Relaxed crystal structures

Sb4As3Se (Pm), relaxed in r2SCAN+rVV10:
{"group": "Pm", "cell": {"a": 7.256, "b": 4, "c": 7.4, "beta": 107.05}, "sites": [["Sb", "1a", 0, 0, 0], ["Sb", "1a", 0.4799, 0, 0.4805], ["Sb", "1b", 0.0124, 0.5, 0.5008], ["Sb", "1b", 0.5093, 0.5, 0.0069], ["As", "1a", 0.2396, 0, 0.6985], ["As", "1a", 0.7414, 0, 0.2003], ["As", "1b", 0.2497, 0.5, 0.2132], ["Se", "1b", 0.7507, 0.5, 0.705]]}

Bi2SbAs (R3m), relaxed in r2SCAN+rVV10:
{"group": "R3m", "cell": {"a": 4.305, "c": 22.795}, "sites": [["Bi", "3a", 0, 0, 0], ["Sb", "3a", 0, 0, 0.2284], ["Bi", "3a", 0, 0, 0.4905], ["As", "3a", 0, 0, 0.7274]]}

Ni2SbAs (P-6m2), relaxed in r2SCAN+rVV10:
{"group": "P-6m2", "cell": {"a": 3.759, "c": 5.06}, "sites": [["Ni", "2g", 0, 0, 0.2388], ["As", "1c", "1/3", "2/3", 0], ["Sb", "1f", "2/3", "1/3", 0.5]]}

Bi2SbAs (Fd-3m), relaxed in r2SCAN+rVV10:
{"group": "Fd-3m", "origin": 2, "cell": {"a": 12.286}, "sites": [["Sb", "16c", 0, 0, 0], ["As", "16d", 0.5, 0.5, 0.5], ["Bi", "32e", 0.2554, 0.2554, 0.2554]]}

YBi6Sb4As3 (R3), relaxed in r2SCAN+rVV10:
{"group": "R3", "cell": {"a": 11.457, "c": 11.189}, "sites": [["Y", "3a", 0, 0, 0], ["Sb", "3a", 0, 0, 0.4963], ["As", "9b", 0.1842, 0.9527, 0.1458], ["Sb", "9b", 0.8062, 0.0426, 0.8172], ["Bi", "9b", 0.3776, 0.9188, 0.3437], ["Bi", "9b", 0.6048, 0.0892, 0.6843]]}

Bi9Sb4As3 (R-3m), relaxed in r2SCAN+rVV10:
{"group": "R-3m", "cell": {"a": 8.787, "c": 21.536}, "sites": [["Bi", "3a", 0, 0, 0], ["As", "9d", 0.5, 0, 0.5], ["Sb", "3b", 0, 0, 0.5], ["Sb", "9e", 0.5, 0, 0], ["Bi", "6c", 0, 0, 0.2446], ["Bi", "18h", 0.1643, 0.8357, 0.088]]}

PbBi8Sb4As3 (R3m), relaxed in r2SCAN+rVV10:
{"group": "R3m", "cell": {"a": 8.644, "c": 23.416}, "sites": [["Bi", "3a", 0, 0, 0], ["As", "9b", 0.4994, 0.5006, 0.4955], ["Sb", "3a", 0, 0, 0.5002], ["Sb", "9b", 0.4982, 0.5018, -0.0023], ["Pb", "3a", 0, 0, 0.2561], ["Bi", "3a", 0, 0, 0.7657], ["Bi", "9b", 0.1604, 0.8396, 0.1029], ["Bi", "9b", 0.8304, 0.1696, 0.9296]]}

Bi9Sb4As3 (R3m), relaxed in r2SCAN+rVV10:
{"group": "R3m", "cell": {"a": 8.695, "c": 23.176}, "sites": [["Bi", "3a", 0, 0, 0], ["As", "9b", 0.4999, 0.5001, 0.4966], ["Sb", "3a", 0, 0, 0.5], ["Sb", "9b", 0.5001, 0.4999, -0.0027], ["Bi", "3a", 0, 0, 0.2613], ["Bi", "3a", 0, 0, 0.7701], ["Bi", "9b", 0.1608, 0.8392, 0.1027], ["Bi", "9b", 0.8323, 0.1677, 0.9278]]}
